Relaxed structures from a DFT study of Ta (Im-3m); in hydrostatic tension

They can include metastable forms, forms that only their symmetry keeps from distorting, and reference structures, such as a clean host or a free molecule. Many lattices were held, and may come from another functional.

The crystal (Ta), relaxed in r2SCAN with its hydrostatic tensile strain held at 0.8%:
{"group": "Im-3m", "cell": {"a": 3.329}, "sites": [["Ta", "2a", 0, 0, 0]]}

The crystal (Ta), relaxed in r2SCAN with its hydrostatic tensile strain held at 2%:
{"group": "Im-3m", "cell": {"a": 3.369}, "sites": [["Ta", "2a", 0, 0, 0]]}

The crystal (Ta), relaxed in r2SCAN with its hydrostatic tensile strain held at 4%:
{"group": "Im-3m", "cell": {"a": 3.435}, "sites": [["Ta", "2a", 0, 0, 0]]}

The crystal (Ta), relaxed in r2SCAN with its hydrostatic tensile strain held at 6%:
{"group": "Im-3m", "cell": {"a": 3.501}, "sites": [["Ta", "2a", 0, 0, 0]]}

The crystal (Ta), relaxed in r2SCAN with its hydrostatic tensile strain held at 8%:
{"group": "Im-3m", "cell": {"a": 3.567}, "sites": [["Ta", "2a", 0, 0, 0]]}

The crystal (Ta), relaxed in r2SCAN with its hydrostatic tensile strain held at 10%:
{"group": "Im-3m", "cell": {"a": 3.633}, "sites": [["Ta", "2a", 0, 0, 0]]}

The crystal (Ta), relaxed in r2SCAN with its hydrostatic tensile strain held at 12%:
{"group": "Im-3m", "cell": {"a": 3.699}, "sites": [["Ta", "2a", 0, 0, 0]]}

The crystal (Ta), relaxed in r2SCAN with its hydrostatic tensile strain held at 14%:
{"group": "Im-3m", "cell": {"a": 3.765}, "sites": [["Ta", "2a", 0, 0, 0]]}

The crystal (Ta), relaxed in r2SCAN with its hydrostatic tensile strain held at 16%:
{"group": "Im-3m", "cell": {"a": 3.831}, "sites": [["Ta", "2a", 0, 0, 0]]}

The crystal (Ta), relaxed in r2SCAN with its hydrostatic tensile strain held at 18%:
{"group": "Im-3m", "cell": {"a": 3.897}, "sites": [["Ta", "2a", 0, 0, 0]]}

The crystal (Ta), relaxed in r2SCAN with its hydrostatic tensile strain held at 20%:
{"group": "Im-3m", "cell": {"a": 3.963}, "sites": [["Ta", "2a", 0, 0, 0]]}

The crystal (Ta), relaxed in r2SCAN with its hydrostatic tensile strain held at 22%:
{"group": "Im-3m", "cell": {"a": 4.03}, "sites": [["Ta", "2a", 0, 0, 0]]}

The crystal (Ta), relaxed in PBEsol with its hydrostatic tensile strain held at 0.8%:
{"group": "Im-3m", "cell": {"a": 3.306}, "sites": [["Ta", "2a", 0, 0, 0]]}

The crystal (Ta), relaxed in PBEsol with its hydrostatic tensile strain held at 2%:
{"group": "Im-3m", "cell": {"a": 3.346}, "sites": [["Ta", "2a", 0, 0, 0]]}

The crystal (Ta), relaxed in PBEsol with its hydrostatic tensile strain held at 4%:
{"group": "Im-3m", "cell": {"a": 3.411}, "sites": [["Ta", "2a", 0, 0, 0]]}

The crystal (Ta), relaxed in PBEsol with its hydrostatic tensile strain held at 6%:
{"group": "Im-3m", "cell": {"a": 3.477}, "sites": [["Ta", "2a", 0, 0, 0]]}

The crystal (Ta), relaxed in PBEsol with its hydrostatic tensile strain held at 8%:
{"group": "Im-3m", "cell": {"a": 3.543}, "sites": [["Ta", "2a", 0, 0, 0]]}

The crystal (Ta), relaxed in PBEsol with its hydrostatic tensile strain held at 10%:
{"group": "Im-3m", "cell": {"a": 3.608}, "sites": [["Ta", "2a", 0, 0, 0]]}

The crystal (Ta), relaxed in PBEsol with its hydrostatic tensile strain held at 12%:
{"group": "Im-3m", "cell": {"a": 3.674}, "sites": [["Ta", "2a", 0, 0, 0]]}

The crystal (Ta), relaxed in PBEsol with its hydrostatic tensile strain held at 14%:
{"group": "Im-3m", "cell": {"a": 3.739}, "sites": [["Ta", "2a", 0, 0, 0]]}

The crystal (Ta), relaxed in PBEsol with its hydrostatic tensile strain held at 16%:
{"group": "Im-3m", "cell": {"a": 3.805}, "sites": [["Ta", "2a", 0, 0, 0]]}

The crystal (Ta), relaxed in PBEsol with its hydrostatic tensile strain held at 18%:
{"group": "Im-3m", "cell": {"a": 3.871}, "sites": [["Ta", "2a", 0, 0, 0]]}

The crystal (Ta), relaxed in PBEsol with its hydrostatic tensile strain held at 20%:
{"group": "Im-3m", "cell": {"a": 3.936}, "sites": [["Ta", "2a", 0, 0, 0]]}

The crystal (Ta), relaxed in PBEsol with its hydrostatic tensile strain held at 22%:
{"group": "Im-3m", "cell": {"a": 4.002}, "sites": [["Ta", "2a", 0, 0, 0]]}

The crystal (Ta), relaxed in RPBE with its hydrostatic tensile strain held at 0.8%:
{"group": "Im-3m", "cell": {"a": 3.364}, "sites": [["Ta", "2a", 0, 0, 0]]}

The crystal (Ta), relaxed in RPBE with its hydrostatic tensile strain held at 2%:
{"group": "Im-3m", "cell": {"a": 3.404}, "sites": [["Ta", "2a", 0, 0, 0]]}

The crystal (Ta), relaxed in RPBE with its hydrostatic tensile strain held at 4%:
{"group": "Im-3m", "cell": {"a": 3.471}, "sites": [["Ta", "2a", 0, 0, 0]]}

The crystal (Ta), relaxed in RPBE with its hydrostatic tensile strain held at 6%:
{"group": "Im-3m", "cell": {"a": 3.538}, "sites": [["Ta", "2a", 0, 0, 0]]}

The crystal (Ta), relaxed in RPBE with its hydrostatic tensile strain held at 8%:
{"group": "Im-3m", "cell": {"a": 3.604}, "sites": [["Ta", "2a", 0, 0, 0]]}

The crystal (Ta), relaxed in RPBE with its hydrostatic tensile strain held at 10%:
{"group": "Im-3m", "cell": {"a": 3.671}, "sites": [["Ta", "2a", 0, 0, 0]]}

The crystal (Ta), relaxed in RPBE with its hydrostatic tensile strain held at 12%:
{"group": "Im-3m", "cell": {"a": 3.738}, "sites": [["Ta", "2a", 0, 0, 0]]}

The crystal (Ta), relaxed in RPBE with its hydrostatic tensile strain held at 14%:
{"group": "Im-3m", "cell": {"a": 3.805}, "sites": [["Ta", "2a", 0, 0, 0]]}

The crystal (Ta), relaxed in RPBE with its hydrostatic tensile strain held at 16%:
{"group": "Im-3m", "cell": {"a": 3.871}, "sites": [["Ta", "2a", 0, 0, 0]]}

The crystal (Ta), relaxed in RPBE with its hydrostatic tensile strain held at 18%:
{"group": "Im-3m", "cell": {"a": 3.938}, "sites": [["Ta", "2a", 0, 0, 0]]}

The crystal (Ta), relaxed in RPBE with its hydrostatic tensile strain held at 20%:
{"group": "Im-3m", "cell": {"a": 4.005}, "sites": [["Ta", "2a", 0, 0, 0]]}

The crystal (Ta), relaxed in RPBE with its hydrostatic tensile strain held at 22%:
{"group": "Im-3m", "cell": {"a": 4.072}, "sites": [["Ta", "2a", 0, 0, 0]]}
